Relaxed structures: Al0.0625Ga0.9375As0.5Sb0.5/In0.9375Al0.0625As on InP(001)

Each layer is strained to the substrate's lattice, and an alloy is one quasirandom cell.

A superlattice of the two layers (Al3As34Ga22In23Sb14), relaxed in r2SCAN:
96
Lattice="8.3226 0 0 0 8.3226 0 0 0 36.3683" pbc="T T T"
Ga 4.162 4.161 0.633
Ga 4.222 0.003 0.708
Al 8.231 0.027 0.719
Ga 8.321 4.115 0.678
As 6.221 0.032 2.146
Sb 2.086 0.021 2.219
Sb 2.101 4.136 2.217
Sb 6.222 4.141 2.208
Ga 6.237 6.372 3.588
Ga 6.164 1.962 3.684
Ga 2.081 6.24 3.733
Ga 2.188 2.075 3.813
As 4.215 2.035 5.195
Sb 8.298 2.048 5.221
Sb 4.205 6.266 5.212
Sb 8.276 6.278 5.219
Ga 4.274 4.044 6.609
Ga 4.173 0.097 6.715
Ga 8.196 4.16 6.728
Ga 0 0.005 6.828
As 2.119 0.038 8.127
As 6.212 0.027 8.127
Sb 2.111 4.139 8.11
As 6.196 4.127 8.13
Ga 6.146 6.245 9.439
Ga 6.228 2.071 9.526
Ga 2.195 6.353 9.528
Ga 2.09 1.986 9.617
As 8.287 2.038 10.92
As 4.192 2.05 10.934
As 4.202 6.282 10.931
Sb 8.3 6.265 10.945
Ga 4.167 4.164 12.231
Ga 0 4.034 12.33
Ga 4.264 0.01 12.35
Al 8.194 0.123 12.446
Sb 2.109 0.043 13.845
Sb 2.118 4.118 13.839
Sb 6.21 4.139 13.84
As 6.199 0.057 13.877
Ga 2.072 6.243 15.333
Ga 6.242 6.347 15.259
Ga 6.127 2.011 15.388
Ga 2.219 2.077 15.467
Sb 8.316 2.067 16.84
Sb 4.176 6.256 16.838
As 4.191 2.061 16.896
Sb 8.301 6.265 16.854
In 4.183 4.09 18.543
In 4.155 0.064 18.577
In 8.303 4.154 18.623
In 0.011 0.015 18.659
As 2.103 4.134 20.137
As 2.106 0.029 20.189
As 6.221 0.018 20.165
As 6.219 4.142 20.166
In 6.24 2.078 21.748
In 2.102 6.229 21.698
In 6.221 6.242 21.703
In 2.083 2.096 21.779
As 8.322 6.238 23.244
As 4.181 2.084 23.334
As 8.303 2.083 23.326
As 4.162 6.239 23.284
In 4.189 4.182 24.873
In 8.295 4.192 24.856
In 4.186 8.302 24.868
In 8.297 8.291 24.852
As 2.076 4.164 26.38
As 2.076 8.32 26.379
As 6.246 4.266 26.48
As 6.245 8.218 26.479
In 2.08 2.08 27.93
In 6.241 2.082 27.93
In 2.079 6.242 27.937
Al 6.242 6.24 27.935
As 4.261 6.238 29.384
As 8.221 6.238 29.385
As 0.002 2.085 29.485
As 4.158 2.083 29.491
In 4.167 4.194 31.014
In 8.314 4.189 31.009
In 4.181 8.289 31.001
In 8.302 8.295 30.993
As 2.075 8.29 32.538
As 2.076 4.192 32.581
As 6.243 4.173 32.578
As 6.246 8.308 32.579
In 2.082 2.058 34.096
In 6.236 2.081 34.112
In 6.261 6.238 34.151
In 2.061 6.263 34.171
As 4.162 2.064 35.688
As 8.317 2.058 35.685
As 4.173 6.261 35.708
As 8.31 6.247 35.771
